Relaxed structures: amorphous Ge11Te49Se40

A learned potential made each cell by melting and quenching, and DFT then relaxed it at 0 K.

A cell of the glass, with its volume free (11 Ge, 40 Se and 49 Te atoms), relaxed in r2SCAN+rVV10:
100
Lattice="15.0957 0 0 0 15.0957 0 0 0 15.0957" pbc="T T T"
Te 7.933 3.76 0.094
Te 9.723 0.775 0.321
Ge 5.149 5.88 0.318
Te 12.335 12.4 0.252
Se 14.384 6.083 0.515
Ge 14.66 0.119 0.569
Te 5.888 0.893 0.6
Se 7.443 6.104 1.061
Te 9.848 13.231 1.077
Te 12.019 3.658 1.246
Te 6.484 9.366 1.219
Ge 12.535 7.341 1.322
Se 3.563 5.026 1.797
Te 1.395 1.398 1.917
Se 13.76 13.614 2.052
Se 10.922 5.883 2.244
Te 2.863 7.578 2.542
Te 4.368 12.236 2.517
Se 13.266 9.178 2.681
Te 6.74 14.315 2.673
Te 2.091 10.58 3.231
Se 13.396 2.842 3.288
Se 8.691 11.297 3.525
Se 9.3 9.02 3.757
Se 10.202 0.584 4.01
Te 6.921 6.099 4.288
Ge 11.59 9.261 4.359
Te 3.844 14.301 4.415
Te 7.466 3.442 4.466
Se 14.881 5.99 4.531
Se 5.008 2.623 4.591
Te 0.026 0.359 4.776
Ge 11.643 2.304 4.776
Se 2.02 6.701 4.808
Te 5.625 10.255 4.811
Te 1.557 2.582 5.148
Se 10.526 4.359 5.29
Se 11.715 11.401 5.409
Te 7.775 12.781 5.533
Se 1.666 13.556 5.525
Se 3.167 10.219 5.564
Se 11.672 7.54 5.959
Se 0.033 9.568 6.141
Ge 14.013 7.458 6.155
Te 9.81 14.475 6.318
Te 5.231 1.124 6.623
Se 12.542 1.907 6.969
Te 6.634 6.336 7.085
Ge 13.326 10.794 7.064
Te 6.537 9.116 7.236
Te 3.882 4.98 7.411
Ge 10.823 3.499 7.479
Se 13.982 13.043 7.527
Te 1.187 3.504 7.736
Se 14.435 6.418 8.239
Te 2.99 12.989 8.347
Se 8.942 2.396 8.424
Te 5.264 3.077 8.731
Te 0.919 0.88 9.006
Se 12.332 9.748 8.952
Se 11.196 5.182 9.106
Te 2.532 7.567 9.176
Se 6.735 14.512 9.28
Te 0.483 12.944 9.52
Te 8.964 13.157 9.457
Ge 14.06 8.283 9.687
Ge 9.424 3.972 10.137
Te 11.052 14.84 10.081
Se 0.994 9.437 10.161
Te 13.86 1.999 10.34
Se 8.745 9.125 10.258
Se 7.575 5.306 10.723
Te 6.535 10.319 10.849
Te 3.67 12.27 11.108
Se 2.358 3.268 11.197
Te 4.261 7.207 11.189
Te 5.254 14.551 11.392
Se 13.238 7.029 11.518
Te 8.962 7.142 11.865
Se 10.304 2.763 12.048
Te 11.156 11.478 12.215
Se 13.678 10.824 12.284
Se 11.561 13.947 12.475
Te 2.911 5.172 12.745
Te 0.179 2.423 12.762
Te 7.419 11.761 13.102
Ge 13.513 8.652 13.243
Te 0.687 14.082 13.508
Se 5.344 4.373 13.563
Te 10.194 4.659 13.751
Se 7.711 0.518 13.879
Te 4.142 11.78 14.183
Te 3.469 14.924 14.352
Se 13.143 1.46 14.457
Se 11.498 8.322 14.477
Se 8.309 9.878 14.593
Te 4.494 8.338 14.713
Te 1.394 11.616 14.721
Te 0.456 8.257 14.839
Se 2.558 2.263 14.885

A cell of the glass, with its volume free (11 Ge, 40 Se and 49 Te atoms), relaxed in r2SCAN+rVV10:
100
Lattice="14.9495 0 0 0 14.9495 0 0 0 14.9495" pbc="T T T"
Te 3.78 5.889 0.056
Te 1.103 11.576 0.141
Ge 7.485 9.803 0.239
Te 13.355 10.579 0.302
Se 3.913 13.383 0.402
Ge 0.964 1.551 0.535
Te 9.662 0.984 0.554
Te 12.444 3 0.557
Te 1.912 8.075 1.308
Se 7.149 7.703 1.353
Se 7.174 11.732 1.595
Te 14.895 3.617 1.775
Se 0.968 14.527 1.854
Ge 4.239 1.871 1.964
Te 12.774 7.019 1.967
Se 5.855 3.535 2.076
Te 11.091 4.758 2.194
Se 3.762 9.689 2.167
Te 5.041 14.411 2.594
Te 8.437 2.407 3.012
Ge 5.522 8.334 3.043
Se 10.142 9.768 3.128
Se 13.453 12.896 3.493
Se 2.725 2.556 3.719
Te 0.744 6.978 3.72
Se 14.753 10.957 3.716
Te 9.8 12.214 3.734
Ge 1.123 0.779 3.895
Te 8.589 6.262 3.993
Te 4.675 6.144 4.181
Te 2.164 12.029 4.186
Se 10.546 1.401 4.299
Se 13.997 1.948 4.347
Se 6.495 9.849 4.629
Ge 8.631 8.8 4.704
Te 6.328 1.419 4.851
Se 2.77 7.484 5.238
Se 11.831 12.617 5.206
Se 12.483 7.304 5.622
Se 1.493 14.027 5.572
Se 7.849 14.545 5.783
Te 13.805 5.239 6.229
Se 9.119 5.213 6.289
Se 13.488 0.814 6.428
Se 9.566 1.126 6.414
Te 4.817 12.552 6.608
Se 9.452 9.063 6.933
Ge 10.573 6.935 7.018
Te 4.199 0.754 7.16
Se 3.889 3.441 7.17
Te 0.504 2.194 7.336
Te 1.013 9.68 7.293
Te 6.601 7.783 8.011
Te 7.116 11.971 7.997
Se 11.542 2.874 8.269
Te 3.958 6.921 8.438
Te 5.97 4.09 8.47
Se 14.929 6.04 8.521
Te 13.355 11.96 8.458
Te 10.933 13.411 8.454
Te 14.03 8.392 8.789
Te 2.877 12.758 8.809
Te 3.183 9.674 8.99
Se 11.068 6.726 9.351
Se 6.55 9.906 9.43
Te 5.718 0.916 9.54
Te 8.71 0.519 9.947
Te 0.471 1.24 9.94
Ge 10.746 4.413 9.857
Te 11.534 1.229 10.436
Se 8.443 4.144 10.509
Se 10.661 9.875 10.55
Te 2.539 2.99 10.666
Te 9.596 12.388 10.696
Te 4.879 5.418 10.838
Te 4.682 13.412 10.761
Te 13.44 12.712 11.192
Te 1.203 13.231 11.387
Te 0.968 6.568 11.679
Se 11.82 3.516 11.779
Se 7.422 7.757 11.931
Ge 8.592 5.719 12.318
Ge 9.582 8.734 12.315
Se 1.211 4.2 12.486
Te 1.965 10.826 12.629
Se 10.734 6.649 12.792
Te 3.398 7.552 12.874
Se 7.159 13.646 13.029
Te 13.348 8.915 13.149
Se 11.04 14.915 13.262
Se 14.674 1.158 13.49
Te 5.513 3.997 13.453
Se 5.784 10.252 13.568
Te 7.351 1.045 14.003
Se 9.632 10.139 14.228
Te 13.234 14.052 14.166
Se 7.847 4.642 14.297
Te 14.214 6.611 14.581
Ge 5.902 12.394 14.637
Se 3.175 1.959 14.764

A cell of the glass, with its volume free (11 Ge, 40 Se and 49 Te atoms), relaxed in r2SCAN+rVV10:
100
Lattice="15.0362 0 0 0 15.0362 0 0 0 15.0362" pbc="T T T"
Se 13.257 4.657 0.141
Se 0.139 10.901 0.133
Ge 8.392 11.066 0.07
Te 1.517 4.927 0.198
Se 1.471 1.503 0.636
Se 4.04 4.892 0.602
Se 7.731 8.836 0.62
Ge 9.964 8.012 0.77
Ge 7.626 13.884 1.15
Se 2.917 13.044 1.504
Se 6.716 3.342 1.692
Ge 5.287 1.423 1.812
Se 13.183 8.199 1.775
Se 12.415 1.8 1.889
Se 9.979 5.914 1.88
Te 8.994 2.207 1.984
Ge 12.363 5.924 1.968
Se 9.174 12.234 1.998
Te 11.871 14.392 1.974
Se 3.726 8.45 2.218
Se 11.212 9.42 2.239
Ge 4.098 6.137 2.684
Te 1.225 8.122 2.709
Te 2.909 1.497 2.926
Se 6.384 14.708 3.01
Te 14.493 2.968 3.098
Se 5.295 11.38 3.508
Se 6.234 5.964 3.676
Te 0.489 11.075 3.699
Te 0.133 13.917 3.89
Se 13.026 4.851 3.996
Te 1.973 5.733 4.229
Se 10.047 14.809 4.489
Te 6.882 9.993 5.011
Te 3.92 12.87 5.01
Te 9.746 3.701 5.124
Se 11.139 12.905 5.306
Se 4.226 1.445 5.516
Te 7.323 2.437 5.643
Te 11.678 1.725 5.719
Te 5.548 7.427 5.793
Te 2.111 10.98 5.968
Te 2.786 3.376 6.196
Te 14.841 8.165 6.242
Te 13.863 14.067 6.29
Se 10.662 8.177 6.429
Te 12.577 9.771 6.559
Te 7.535 13.413 6.907
Se 1.181 14.983 7.229
Se 12.957 3.57 7.359
Te 4.556 5.161 7.551
Te 6.241 10.969 7.592
Te 10 12.565 7.754
Te 6.623 3.383 8.12
Te 14.954 6.1 8.097
Te 3.901 8.612 8.177
Te 10.187 1.041 8.455
Te 3.861 12.726 8.495
Te 10.475 7.308 8.936
Te 14.849 11.68 9.183
Te 11.274 3.443 9.261
Te 3.284 1.764 9.501
Se 12.378 14.658 9.461
Te 0.676 2.985 9.636
Te 1.441 14.031 9.602
Te 7.35 7.69 9.677
Se 1.359 6.942 10.082
Te 11.554 9.515 10.217
Se 4.834 7.801 10.447
Se 8.359 12.218 10.376
Se 4.692 11.66 10.631
Te 8.678 1.1 10.949
Te 13.416 1.173 11.098
Te 4.577 4.808 11.341
Te 8.77 5.056 11.387
Se 12.962 5.958 11.428
Te 2.462 10.44 11.352
Ge 9.385 10.394 11.452
Te 13.397 12.055 11.53
Se 4.141 2.137 11.804
Ge 0.282 5.838 11.889
Se 7.875 8.667 11.986
Se 0.906 3.523 12.148
Te 9.842 13.955 12.059
Te 14.464 9.853 12.969
Se 2.203 13.549 13.013
Te 6.553 5.443 13.064
Se 10.178 3.883 13.21
Te 11.776 0.705 13.425
Ge 11.813 5.581 13.508
Se 10.27 11.046 13.61
Se 11.079 7.823 13.72
Te 3.732 9.821 13.702
Se 1.162 7.017 13.761
Se 5.051 0.678 14.597
Ge 2.321 11.784 14.622
Se 6.55 12.454 14.577
Te 13.293 13.735 14.616
Ge 2.863 14.819 14.923
Se 8.635 0.653 15.009

A cell of the glass, with its volume free (11 Ge, 40 Se and 49 Te atoms), relaxed in r2SCAN+rVV10:
100
Lattice="15.0894 0 0 0 15.0894 0 0 0 15.0894" pbc="T T T"
Te 11.514 9.957 0.433
Se 7.259 0.736 0.503
Ge 5.036 1.57 0.479
Se 1.859 6.085 0.501
Se 7.478 9.087 0.452
Ge 11.885 15.06 0.499
Se 13.988 3.51 0.59
Te 7.642 5.21 0.812
Te 10.129 6.229 1.48
Se 10.171 13.695 1.454
Ge 0.326 0.119 1.59
Ge 9.53 8.773 1.645
Se 3.945 9.818 1.657
Se 1.701 2.097 1.783
Ge 6.248 10.131 2.209
Se 13.222 0.676 2.343
Te 11.825 11.901 2.288
Te 6.558 12.709 2.394
Te 3.878 1.138 2.738
Ge 1.229 5.974 2.791
Te 7.37 3.508 3.044
Se 1.059 13.487 3.031
Se 14.161 5.117 3.313
Te 4.764 6.326 3.287
Se 9.796 2.961 3.365
Se 1.107 8.196 3.643
Ge 3.423 8.547 3.595
Se 9.235 9.714 3.859
Se 2.857 4.794 4.073
Se 7.026 8.94 4.158
Te 10.663 5.061 4.62
Se 12.912 8.481 4.9
Te 9.894 13.066 5.14
Te 0.906 15.054 5.059
Te 6.253 12.73 5.24
Se 2 11.133 5.341
Se 7.245 0.051 5.368
Te 14.932 3.799 5.386
Se 3.952 9.856 5.545
Te 13.379 10.916 5.501
Te 11.152 0.336 5.802
Te 5.402 1.714 6.089
Te 6.455 5.935 6.548
Te 13.684 14.427 6.473
Te 11.497 3.628 6.829
Te 11.359 7.867 6.87
Te 3.841 13.399 7.043
Se 2.692 6.236 7.103
Te 0.122 5.736 7.271
Te 0.351 10.418 7.258
Se 9.703 11.576 7.277
Te 8.943 2.589 7.607
Te 1.673 1.693 8.417
Te 6.136 7.959 8.501
Te 1.366 13.959 8.695
Te 5.982 1.667 8.788
Te 7.593 4.764 8.78
Te 8.819 8.812 8.964
Te 12.478 9.047 9.128
Te 8.98 13.173 9.14
Te 14.21 2.44 9.205
Te 5.398 13.984 9.185
Te 3.053 6.956 9.519
Te 12.959 13.366 9.451
Se 2.715 9.52 9.612
Te 10.551 1.838 9.927
Se 13.754 7.055 10.22
Te 5.036 10.44 10.383
Te 10.956 4.444 10.589
Se 10.871 12.697 10.803
Se 2.127 13.388 10.983
Te 13.529 0.56 11.117
Se 3.928 3.507 11.222
Te 14.914 11.723 11.613
Te 8.324 8.762 11.723
Te 7.815 12.017 11.846
Se 7.504 14.796 11.773
Se 7.587 2.519 12.242
Se 12.745 10.123 12.181
Se 0.338 4.613 12.299
Se 6.607 6.096 12.417
Ge 13.974 8.128 12.373
Te 1.979 2.674 12.595
Se 4.268 7.084 12.579
Se 10.217 7.425 12.668
Ge 5.734 3.885 12.765
Te 9.21 4.817 12.808
Se 1.198 8.432 12.846
Te 4.777 9.498 13.022
Te 12.833 2.832 13.455
Se 4.11 0.236 13.82
Ge 6.368 14.491 13.817
Te 1.034 10.756 13.892
Se 13.076 13.695 14.015
Se 13.078 6.786 14.147
Se 6.529 12.176 14.236
Te 0.426 14.453 14.205
Ge 14.957 5.366 14.531
Se 10.766 1.799 14.552
Se 4.851 3.882 15.03

A cell of the glass, with its volume free (11 Ge, 40 Se and 49 Te atoms), relaxed in r2SCAN+rVV10:
100
Lattice="14.9091 0 0 0 14.9091 0 0 0 14.9091" pbc="T T T"
Te 1.586 9.7 0.054
Se 5.463 2.84 0.216
Te 11.68 13.315 0.485
Te 0.641 2.481 0.611
Se 11.17 7.453 0.572
Se 8.748 0.49 1.04
Ge 10.362 2.218 1.417
Te 14.226 12.568 1.361
Se 2.66 0.209 1.501
Ge 7.198 2.226 1.695
Te 9.9 9.193 1.87
Ge 4.081 2.065 2.036
Te 14.564 9.1 1.994
Te 4.36 13.075 1.951
Se 5.467 8.794 2.052
Se 8.852 3.846 2.32
Te 2.359 11.205 2.307
Te 4.367 6.298 2.425
Te 0.801 6.545 2.519
Ge 13.769 2.49 2.558
Se 12.696 4.671 2.727
Se 11.888 1.022 2.761
Se 2.884 3.805 3.041
Te 7.635 11.954 3.306
Se 5.889 1.251 3.429
Te 11.67 10.188 3.746
Te 14.876 13.959 3.687
Te 10.295 12.752 4.026
Se 6.229 5.682 4.085
Se 14.693 2.274 4.702
Te 8.991 0.478 4.875
Te 9.379 6.64 4.879
Se 0.683 6.226 4.959
Se 12.924 13.335 5.14
Te 13.248 4.511 5.23
Te 11.966 7.363 5.434
Te 6.037 8.003 5.409
Te 3.282 7.781 5.628
Te 3.599 14.526 5.613
Te 6.807 13.06 5.733
Te 4.146 2.839 5.846
Te 9.262 4.019 5.85
Te 3.093 11.654 5.874
Se 1.138 14.803 6.6
Te 5.651 10.751 7.012
Te 10.599 0.698 7.066
Te 8.63 10.116 7.102
Se 2.326 3.884 7.206
Se 14.395 11.246 7.21
Ge 1.394 12.644 7.608
Te 11.237 13.058 7.881
Te 5.871 2.141 8.011
Te 3.33 6.363 8.104
Te 6.22 5.424 8.201
Se 11.803 8.437 8.164
Te 0.534 9.118 8.181
Te 13.73 2.882 8.333
Se 5.399 14.464 8.274
Se 8.678 4.033 8.387
Se 12.762 5.209 8.473
Te 9.392 7.899 8.676
Te 8.987 12.079 9.113
Se 3.851 8.678 9.668
Se 13.829 14.423 9.67
Se 2.316 12.73 9.798
Se 2.221 1.624 9.863
Te 10.641 5.191 10.055
Ge 6.397 14.296 10.421
Se 8.75 14.8 10.394
Se 6.036 8.507 10.452
Te 12.337 10.173 10.501
Te 0.597 3.414 10.604
Te 4.709 4.5 10.615
Ge 1.093 14.598 10.712
Se 11.568 2.353 10.791
Se 6.056 11.968 10.813
Te 0.093 9.58 10.853
Se 12.319 0.004 11.364
Ge 5.914 6.502 11.737
Se 5.074 0.578 11.952
Te 12.912 6.432 12.07
Te 8.457 5.921 12.285
Se 7.927 3.406 12.569
Ge 10.044 2.338 12.676
Te 2.694 3.756 12.896
Te 11.307 8.572 12.998
Te 8.955 14.894 12.991
Ge 5.739 12.023 13.147
Te 0.826 13.975 13.232
Se 4.183 10.222 13.414
Te 12.091 11.461 13.444
Se 14.211 1.03 13.807
Te 1.812 6.245 13.771
Se 7.824 9.229 13.813
Se 5.043 6.52 13.975
Se 5.05 14.137 13.963
Se 14.222 5.684 14.137
Se 11.482 3.101 14.429
Se 7.669 11.491 14.454
Ge 5.62 8.719 14.647

A cell of the glass, with its volume free (11 Ge, 40 Se and 49 Te atoms), relaxed in r2SCAN+rVV10:
100
Lattice="14.968 0 0 0 14.968 0 0 0 14.968" pbc="T T T"
Ge 14.918 4.466 0.079
Se 2.383 9.495 0.142
Te 5.707 11.794 0.093
Te 7.945 8.985 0.186
Se 1.839 5.938 0.348
Se 14.25 14.571 0.31
Se 12.788 5.553 0.365
Se 10.407 14.29 0.712
Ge 9.906 1.7 0.816
Se 2.764 14.866 1.102
Se 4.403 3.295 1.558
Ge 12.434 0.07 1.729
Se 12.001 2.395 1.735
Se 0.379 3.072 1.975
Ge 2.337 4.4 2.125
Te 9.362 4.923 2.133
Se 0.491 11.631 2.122
Ge 0.775 14.009 2.084
Te 6.369 6.119 2.34
Te 8.028 2.418 2.482
Te 12.397 7.92 2.528
Se 5.81 11.165 2.565
Ge 4.051 1.158 2.666
Te 9.999 10.964 2.651
Te 8.007 8.336 2.888
Se 6.073 0.038 2.98
Te 4.019 7.661 2.959
Te 9.313 13.423 3.606
Te 4.022 12.44 3.934
Se 12.743 14.056 3.87
Te 1.882 10.693 4.143
Se 14.954 14.957 4.122
Te 13.745 6.142 4.164
Te 2.842 5.642 4.376
Te 12.137 10.043 4.405
Se 9.363 5.443 4.684
Te 2.671 1.714 4.792
Te 6.905 4.713 5.086
Te 5.809 9.021 5.655
Te 12.164 4.025 5.78
Se 8.195 12.449 5.827
Te 14.802 3.43 6.256
Te 5.004 2.332 6.425
Te 2.693 13.732 6.618
Te 14.175 7.752 6.726
Te 11.518 12.649 6.728
Se 7.117 14.326 6.722
Te 11.535 8.53 6.76
Se 11.273 1.604 6.857
Se 13.888 11.817 6.895
Te 3.429 9.506 7.004
Se 7.56 3.525 7.524
Te 7.878 9.161 7.529
Se 1.229 5.172 7.621
Te 0.102 14.046 7.623
Ge 9.349 2.05 8.093
Se 3.682 11.822 8.067
Se 7.867 6.747 8.391
Se 8.389 14.851 8.645
Te 3.572 2.485 8.792
Se 0.292 8.844 9.051
Te 10.29 11.802 9.173
Te 12.06 6.449 9.622
Te 12.275 14.861 9.736
Se 4.299 7.463 9.816
Se 0.902 5.004 9.937
Te 4.417 0.195 10.049
Te 14.573 1.461 10.008
Te 6.452 10.812 10.03
Se 9.751 3.319 10.102
Ge 14.52 7.006 10.263
Se 12.251 10.653 10.295
Ge 6.607 7.071 10.407
Te 1.123 14.068 10.555
Te 6.669 1.349 11.211
Se 6.696 4.81 11.197
Se 7.551 8.984 11.535
Te 2.807 11.385 11.522
Te 10.634 1.586 11.805
Se 5.285 12.317 11.795
Se 11.561 5.435 11.916
Te 3.358 6.965 12.087
Se 12.604 14.06 12.227
Ge 11.842 11.812 12.348
Te 8.254 13.72 12.406
Se 14.81 7.51 12.582
Te 2.086 2.441 12.753
Se 14.657 3.356 12.971
Se 9.515 11.489 12.957
Se 1.758 14.925 12.998
Te 5.04 4.711 13.142
Ge 12.652 6.962 13.387
Te 5.527 1.857 13.658
Se 9.228 2.741 13.775
Te 8.954 6.77 13.941
Te 4.528 8.805 14.018
Te 1.881 11.812 14.046
Se 11.356 8.835 14.121
Te 13.227 10.682 14.207
Te 7.014 14.315 14.915
